Relaxed surfaces of Bi3ScSe6 (P21/m)

Miller indices refer to the conventional cell with roughly a = 12.1 Å, b = 4.1 Å, c = 12.1 Å, beta = 106.8°. A slab's termination, or an adsorbate's site, needn't be the most stable one. Unless it was free, the lattice is the bulk crystal's, which may come from another functional.

A (10-1) slab (12 Bi, 4 Sc and 24 Se atoms), relaxed in r2SCAN+rVV10:
40
Lattice="4.0024 0 0 0 14.3537 0 0 0 35.0613" pbc="T T F"
Se 1.001 6.721 7.523
Bi 3.002 8.541 7.468
Se 3.002 2.934 9.279
Se 3.002 9.529 9.9
Bi 1.001 4.715 10.184
Se 1.001 14.092 10.822
Se 3.002 6.541 11.648
Bi 3.002 1.458 11.702
Sc 1.001 8.467 11.675
Se 1.001 3.753 12.749
Se 3.002 10.126 12.896
Bi 1.001 12.54 13.411
Sc 3.002 5.398 14.246
Se 1.001 7.372 14.226
Se 3.002 14.213 14.337
Bi 3.002 9.41 15.582
Se 1.001 3.854 15.745
Se 1.001 11.329 16.069
Bi 3.002 1.668 16.89
Se 3.002 6.6 16.988
Se 1.001 0.216 18.074
Bi 1.001 5.149 18.171
Se 3.002 9.841 18.993
Se 3.002 2.962 19.316
Bi 1.001 11.76 19.479
Se 1.001 6.957 20.724
Sc 1.001 1.419 20.815
Se 3.002 13.799 20.835
Bi 3.002 8.63 21.65
Se 1.001 11.044 22.165
Se 3.002 3.064 22.312
Se 1.001 0.275 23.413
Bi 1.001 5.359 23.359
Sc 3.002 12.703 23.386
Se 3.002 7.078 24.24
Bi 3.002 2.102 24.877
Se 1.001 11.641 25.161
Se 1.001 3.882 25.783
Se 3.002 0.096 27.539
Bi 1.001 12.629 27.594

A (10-2) slab (12 Bi, 4 Sc and 24 Se atoms), relaxed in r2SCAN+rVV10 with the first 16 atoms held:
40
Lattice="4.0024 0 0 0 23.653 0 0 0 25.1598" pbc="T T F"
Se 3.002 11.036 10.386
Bi 1.001 9.215 10.885
Se 3.002 2.796 11.241
Se 3.002 6.777 11.242
Se 3.002 18.975 11.245
Se 1.001 23.486 11.233
Se 1.001 15.654 11.556
Sc 1.001 4.614 11.93
Sc 3.002 0.635 13.23
Se 3.002 13.248 13.604
Se 1.001 2.452 13.919
Se 3.002 5.416 13.927
Se 1.001 9.927 13.915
Se 1.001 22.125 13.918
Bi 3.002 19.687 14.275
Se 1.001 17.866 14.774
Se 1.001 12.607 7.672
Se 3.002 0.126 7.787
Sc 3.002 10.942 7.833
Se 1.001 8.943 7.947
Se 3.002 16.303 8.049
Se 1.001 20.388 8
Bi 3.002 6.511 8.528
Se 1.001 4.691 8.935
Bi 1.001 1.536 9.144
Bi 1.001 17.823 9.558
Bi 3.002 21.472 9.581
Bi 3.002 14.458 9.984
Bi 1.001 14.444 15.176
Bi 1.001 7.429 15.579
Bi 3.002 11.079 15.602
Bi 3.002 3.713 16.016
Se 3.002 0.557 16.225
Bi 1.001 22.391 16.631
Se 1.001 12.599 17.111
Se 3.002 8.514 17.16
Se 3.002 19.958 17.213
Sc 1.001 17.96 17.327
Se 1.001 5.123 17.373
Se 3.002 16.295 17.488

A (001) slab (6 Bi, 2 Sc and 12 Se atoms), relaxed in r2SCAN+rVV10:
20
Lattice="4.0024 0 0 0 11.9981 0 0 0 28.3125" pbc="T T F"
Se 3.002 8.092 7.872
Se 1.001 11.5 8.867
Bi 1.001 8.807 9.515
Bi 3.002 0.396 10.681
Se 3.002 3.56 11.745
Se 3.002 10.002 11.908
Bi 1.001 5.387 12.247
Se 1.001 0.761 13.004
Se 3.002 7.61 13.603
Sc 1.001 9.931 13.911
Sc 3.002 2.067 14.402
Se 1.001 4.388 14.709
Se 3.002 11.237 15.308
Bi 3.002 6.611 16.066
Se 1.001 1.996 16.405
Se 1.001 8.438 16.567
Bi 1.001 11.602 17.632
Bi 3.002 3.191 18.797
Se 3.002 0.498 19.445
Se 1.001 3.906 20.44
